Relaxed structures: In0.75Al0.1875Ga0.0625P/Zn0.3125Mg0.6875S on AlAs(110)

Each layer is strained to the substrate's lattice, and an alloy is one quasirandom cell.

Bulk In0.75Al0.1875Ga0.0625P, strained in its (110) plane (3 Al, 1 Ga, 12 In and 16 P atoms), relaxed in r2SCAN+rVV10:
32
Lattice="8.0115 0 0 0 11.33 0 0 0 8.2798" pbc="T T T"
P 6.01 9.744 0.929
P 1.994 4.236 1.032
P 6.019 4.209 1.036
In 4.022 5.718 1.013
In 7.997 5.719 1.013
P 2.001 9.837 1.037
In 4.03 11.308 1.018
In 7.988 11.318 1.018
P 4.014 1.396 3.111
P 7.997 1.307 3.218
In 1.98 2.875 3.165
In 6.028 2.875 3.162
P 4.008 7.007 3.214
P 8.01 6.974 3.208
In 1.987 8.489 3.163
In 6.026 8.498 3.158
P 2.003 4.435 5.19
P 6.009 4.41 5.175
Ga 4.022 5.711 5.188
Al 7.997 5.705 5.189
P 1.903 9.991 5.177
In 4.029 11.321 5.191
Al 7.991 11.321 5.193
P 6.111 9.897 5.283
P 0 1.337 7.132
P 4.101 7.092 7.126
P 7.912 7.061 7.135
P 4.005 1.426 7.24
In 1.981 2.885 7.194
In 6.03 2.881 7.189
In 1.987 8.484 7.191
Al 6.026 8.475 7.19

Bulk Zn0.3125Mg0.6875S, strained in its (110) plane (11 Mg, 16 S and 5 Zn atoms), relaxed in r2SCAN+rVV10:
32
Lattice="8.0115 0 0 0 11.33 0 0 0 7.7517" pbc="T T T"
S 1.998 4.195 0.918
S 6.014 4.254 0.979
Mg 0.017 5.647 0.967
Mg 3.992 5.652 0.967
S 2.003 9.987 1.016
S 6.006 10.056 0.962
Zn 0.023 11.317 0.972
Zn 3.982 11.325 0.97
S 0.005 1.326 2.908
S 4.012 1.375 2.859
Mg 2.001 2.747 2.89
Mg 6.022 2.758 2.904
S 0.057 7.155 2.9
S 3.936 7.173 2.907
Zn 1.981 8.545 2.888
Mg 6.013 8.547 2.904
S 6.01 4.241 4.844
Mg 0.022 5.643 4.844
Mg 3.985 5.645 4.845
S 1.947 9.936 4.789
Zn 0.032 11.314 4.843
Mg 3.987 11.308 4.845
S 2.003 4.169 4.894
S 6.072 10.013 4.853
S 0.067 1.357 6.784
S 3.934 1.409 6.835
Zn 1.986 2.76 6.799
Mg 6.012 2.754 6.797
S 4.009 7.137 6.78
S 8.009 7.118 6.786
Mg 1.991 8.531 6.787
Mg 6.02 8.545 6.789

A superlattice of the two layers (6 Al, 2 Ga, 24 In, 22 Mg, 32 P, 32 S and 10 Zn atoms), relaxed in r2SCAN:
128
Lattice="8.0115 0 0 0 11.33 0 0 0 32.0631" pbc="T T T"
P 1.992 4.142 0.944
P 6.017 4.17 0.954
P 2.006 9.874 0.984
P 6.01 9.897 1.036
In 3.994 0.034 1.132
In 0.001 5.631 1.131
In 0.016 0.028 1.161
In 4.003 5.623 1.156
In 1.989 8.585 3.143
P 4.012 1.511 3.165
In 1.978 2.977 3.196
In 6.032 2.987 3.169
P 0.005 7.045 3.221
P 4.007 7.08 3.238
In 6.029 8.589 3.195
P 8.003 1.419 3.292
In 4.033 0.063 5.221
Al 7.997 0.064 5.239
P 2.005 4.531 5.222
P 6.013 4.498 5.204
Ga 4.026 5.806 5.227
Al 7.999 5.8 5.224
P 1.906 10.056 5.191
P 6.116 9.968 5.332
P 0.005 1.412 7.174
In 1.985 2.963 7.218
In 6.033 2.957 7.214
P 4.105 7.181 7.165
P 7.915 7.151 7.171
In 1.99 8.572 7.223
Al 6.028 8.562 7.239
P 4.008 1.499 7.271
In 4.03 0.063 9.343
In 7.993 0.071 9.346
P 1.996 4.315 9.339
P 6.025 4.287 9.345
In 4.026 5.793 9.32
In 8.002 5.8 9.321
P 6.013 9.83 9.254
P 2.004 9.916 9.359
P 4.013 1.488 11.434
P 8.003 1.4 11.539
In 1.982 2.971 11.482
In 6.031 2.965 11.481
P 0 7.039 11.521
P 4.01 7.073 11.521
In 1.989 8.563 11.488
In 6.028 8.568 11.47
In 4.032 0.091 13.522
Al 7.995 0.084 13.512
P 2.004 4.516 13.528
P 6.009 4.476 13.519
Ga 4.028 5.813 13.517
Al 7.991 5.802 13.526
P 1.908 10.081 13.499
P 6.113 9.994 13.568
In 1.985 8.493 15.448
Al 6.027 8.55 15.441
P 0.004 1.33 15.521
In 1.988 2.869 15.45
In 6.024 2.863 15.47
P 7.893 7.117 15.475
P 4.12 7.155 15.457
P 4.002 1.413 15.655
S 6.007 9.886 17.364
Zn 0.009 11.278 17.425
Mg 0.001 5.677 17.513
Mg 4.007 5.687 17.498
Zn 3.992 11.269 17.458
S 1.998 4.262 17.593
S 6.016 4.26 17.603
S 2 9.926 17.578
S 8.005 1.227 19.424
S 4.014 1.273 19.402
Mg 1.996 2.65 19.447
Mg 6.017 2.66 19.444
Zn 1.982 8.48 19.448
Mg 6.021 8.476 19.4
S 0.055 7.114 19.475
S 3.944 7.137 19.472
S 1.943 9.867 21.345
S 2 4.094 21.429
S 6.005 4.167 21.365
Mg 0.019 5.562 21.381
Mg 3.98 5.572 21.376
S 6.065 9.932 21.356
Zn 0.024 11.237 21.378
Mg 3.982 11.224 21.391
S 0.058 1.292 23.308
Zn 1.984 2.69 23.331
Mg 6.011 2.693 23.318
S 8.005 7.034 23.32
S 4.007 7.057 23.314
Mg 1.986 8.437 23.321
Mg 6.021 8.462 23.299
S 3.937 1.342 23.36
S 1.993 4.122 25.205
S 6.007 4.19 25.241
S 6.005 9.974 25.219
Zn 0.023 11.236 25.233
Zn 3.98 11.248 25.233
Mg 0.015 5.572 25.254
Mg 3.98 5.584 25.255
S 2.003 9.906 25.281
S 4.008 1.292 27.128
Mg 6.017 2.678 27.143
S 8.009 1.244 27.174
Mg 1.994 2.662 27.165
S 0.054 7.086 27.179
S 3.944 7.108 27.191
Zn 1.982 8.467 27.156
Mg 6.02 8.482 27.165
S 1.944 9.854 29.049
S 2.002 4.118 29.134
S 6.007 4.191 29.052
Mg 0.022 5.558 29.107
Mg 3.981 5.566 29.116
S 6.064 9.923 29.136
Zn 0.026 11.225 29.112
Mg 3.98 11.219 29.109
S 0.071 1.356 30.994
S 3.935 1.412 31.028
Mg 6.02 2.72 30.996
Mg 1.991 8.43 31.026
Zn 1.986 2.785 31.095
S 4.009 7.043 31.069
S 8.008 7.031 31.056
Mg 6.021 8.449 31.076
